Relaxed crystal structures

Ni12Al6Sb (R-3), relaxed in r2SCAN:
{"group": "R-3", "cell": {"a": 11.099, "c": 6.264}, "sites": [["Sb", "3a", 0, 0, 0], ["Ni", "18f", 0.1049, 0.2697, 0.0025], ["Ni", "18f", 0.2039, 0.5267, 0.0064], ["Al", "18f", 0.4247, 0.0642, -0.0013]]}

Ni12Be7 (R-3), relaxed in r2SCAN:
{"group": "R-3", "cell": {"a": 10.321, "c": 5.835}, "sites": [["Be", "3a", 0, 0, 0], ["Ni", "18f", 0.103, 0.2674, 0.0037], ["Ni", "18f", 0.2039, 0.526, 0.0008], ["Be", "18f", 0.423, 0.0578, 0.0042]]}

Ni12Al7 (R-3), relaxed in r2SCAN:
{"group": "R-3", "cell": {"a": 11.008, "c": 6.19}, "sites": [["Al", "3a", 0, 0, 0], ["Ni", "18f", 0.1031, 0.2663, 0.0019], ["Ni", "18f", 0.2069, 0.5289, 0.0007], ["Al", "18f", 0.426, 0.0659, -0.0019]]}

Ni12Ga6Si (R-3), relaxed in r2SCAN:
{"group": "R-3", "cell": {"a": 10.987, "c": 6.207}, "sites": [["Si", "3a", 0, 0, 0], ["Ni", "18f", 0.0992, 0.2617, -0.0032], ["Ni", "18f", 0.2089, 0.5314, -0.0058], ["Ga", "18f", 0.4242, 0.0648, -0.0088]]}

GaCr12N6 (R-3), relaxed in PBEsol:
{"group": "R-3", "cell": {"a": 9.727, "c": 6.586}, "sites": [["Ga", "3a", 0, 0, 0], ["Cr", "18f", 0.0787, 0.3066, -0.001], ["Cr", "18f", 0.5439, 0.1635, 0.0008], ["N", "18f", 0.0744, 0.3058, 0.4966]]}

GaV12O6 (R-3), relaxed in PBEsol:
{"group": "R-3", "cell": {"a": 10.105, "c": 6.675}, "sites": [["Ga", "3a", 0, 0, 0], ["V", "18f", 0.0851, 0.3041, -0.0157], ["V", "18f", 0.5513, 0.1706, 0.0049], ["O", "18f", 0.0696, 0.3019, 0.4942]]}

Fe6WO12 (R-3), relaxed in r2SCAN:
{"group": "R-3", "cell": {"a": 8.938, "c": 8.403}, "sites": [["Fe", "18f", 0.0225, 0.2424, 0.6382], ["W", "3a", 0, 0, 0], ["O", "18f", 0.0037, 0.1806, 0.874], ["O", "18f", 0.012, 0.2091, 0.388]]}

Mn6MoO12 (R-3), relaxed in r2SCAN:
{"group": "R-3", "cell": {"a": 9.139, "c": 8.075}, "sites": [["Mn", "18f", 0.0378, 0.2515, 0.6445], ["Mo", "3a", 0, 0, 0], ["O", "18f", 0.0209, 0.1813, 0.8673], ["O", "18f", 0.0063, 0.2223, 0.3971]]}

Ga6MoO12 (R-3), relaxed in r2SCAN:
{"group": "R-3", "cell": {"a": 8.861, "c": 8.341}, "sites": [["Ga", "18f", 0.0221, 0.2424, 0.6384], ["Mo", "3a", 0, 0, 0], ["O", "18f", 0.0016, 0.1804, 0.8736], ["O", "18f", 0.0116, 0.2101, 0.388]]}

GaCr12N6 (R-3), no spin, relaxed in r2SCAN:
{"group": "R-3", "cell": {"a": 9.769, "c": 6.59}, "sites": [["Ga", "3a", 0, 0, 0], ["Cr", "18f", 0.0806, 0.3056, -0.0037], ["Cr", "18f", 0.5464, 0.1661, 0.0044], ["N", "18f", 0.0722, 0.3035, 0.4962]]}

V7O12 (R-3), relaxed in r2SCAN:
{"group": "R-3", "cell": {"a": 8.796, "c": 8.15}, "sites": [["V", "18f", 0.0395, 0.2539, 0.6458], ["V", "3a", 0, 0, 0], ["O", "18f", 0.0205, 0.2003, 0.8802], ["O", "18f", 0.0304, 0.2115, 0.3888]]}
